Relaxed structures from a DFT study of the aqueous cleavage of the Si-O bond of Si(NHSiH3)2(OH)-OSiH3 (a cluster model of silicon oxynitride) by OH⁻; 3 further explicit waters

They can include metastable forms and fragments. Learned potentials proposed many of the starting structures.

The reactants' complex (19 H, 2 N, 6 O and 4 Si atoms, charge -1, singlet), relaxed in B3LYP-D4 in a continuum of water:
31
pbc="F F F"
O 1.388 0.153 -1.26
Si 0.889 0.15 0.246
N 1.365 -1.187 1.229
Si 0.336 -2.26 2.105
N 1.322 1.595 1.094
Si 1.707 1.722 2.771
O -0.79 0.01 0.316
Si -1.98 1.03 0.828
O 0.056 1.73 -2.886
O 0.888 -2 -2.665
O -1.67 -1.896 -1.597
O -2.406 0.431 -3.048
H -0.026 2.586 -2.442
H 2.36 -1.409 1.254
H -0.485 -3.141 1.232
H 1.197 -3.129 2.949
H -0.606 -1.525 2.987
H 1.446 2.44 0.537
H 0.698 1.031 3.612
H 1.733 3.162 3.137
H 3.033 1.143 3.122
H -1.928 2.318 0.093
H -1.862 1.299 2.281
H -3.275 0.362 0.557
H 0.584 1.153 -2.247
H 1.119 -1.162 -2.146
H 0.914 -1.738 -3.597
H -0.804 -2.045 -2.048
H -1.425 -1.327 -0.839
H -2.223 -0.414 -2.581
H -1.553 0.92 -2.993

The products' complex (19 H, 2 N, 6 O and 4 Si atoms, charge -1, singlet), relaxed in B3LYP-D4 in a continuum of water:
31
pbc="F F F"
O 0.324 1.021 -1.646
Si -0.576 1.124 -0.27
N 0.515 1.515 1.001
Si 2.197 1.894 0.879
N -1.727 2.383 -0.411
Si -1.643 3.947 0.323
O 0.285 -2.223 0.348
Si 1.027 -2.344 1.778
O -2.628 -1.875 -1.957
O -1.369 -0.285 0.011
O -1.068 -4.025 -1.011
O 1.584 -1.369 -1.772
H 0.828 0.172 -1.769
H 0.149 1.455 1.952
H 2.434 3.084 0.021
H 2.697 2.179 2.246
H 2.998 0.78 0.307
H -2.546 2.21 -0.995
H -0.376 4.652 -0.004
H -1.739 3.892 1.806
H -2.783 4.746 -0.191
H 1.104 -3.758 2.26
H 2.432 -1.836 1.736
H 0.328 -1.569 2.848
H -2.275 -1.21 -1.329
H -2.129 -2.688 -1.718
H -0.744 -1.079 0.176
H -0.509 -3.392 -0.465
H -0.46 -4.394 -1.668
H 2.519 -1.261 -1.541
H 1.15 -1.749 -0.946

An intermediate (19 H, 2 N, 6 O and 4 Si atoms, charge -1, singlet), relaxed in B3LYP-D4 in a continuum of water:
31
pbc="F F F"
O -0.271 1.3 -1.491
Si -0.536 0.162 -0.253
N 0.84 -0.816 0.271
Si 1.581 -0.625 1.823
N -2.108 0.064 0.501
Si -2.641 1.034 1.817
O -0.079 1.393 0.954
Si 0.606 2.863 0.888
O 2.887 -0.081 -1.588
O -0.947 -1.135 -1.455
O 1.084 -1.549 -3.274
O -1.274 -3.62 -0.436
H -0.331 0.921 -2.379
H 0.856 -1.773 -0.08
H 0.642 -0.573 2.973
H 2.443 -1.826 2.027
H 2.474 0.557 1.903
H -2.764 -0.633 0.157
H -1.915 0.827 3.098
H -2.654 2.497 1.548
H -4.061 0.645 2.077
H 1.9 2.866 0.152
H 0.881 3.315 2.279
H -0.275 3.882 0.255
H 2.191 -0.255 -0.902
H -1.755 -0.952 -1.955
H -0.586 -4.16 -0.851
H 1.803 -1.049 -2.836
H 0.325 -1.438 -2.651
H 2.829 0.871 -1.756
H -1.144 -2.711 -0.817
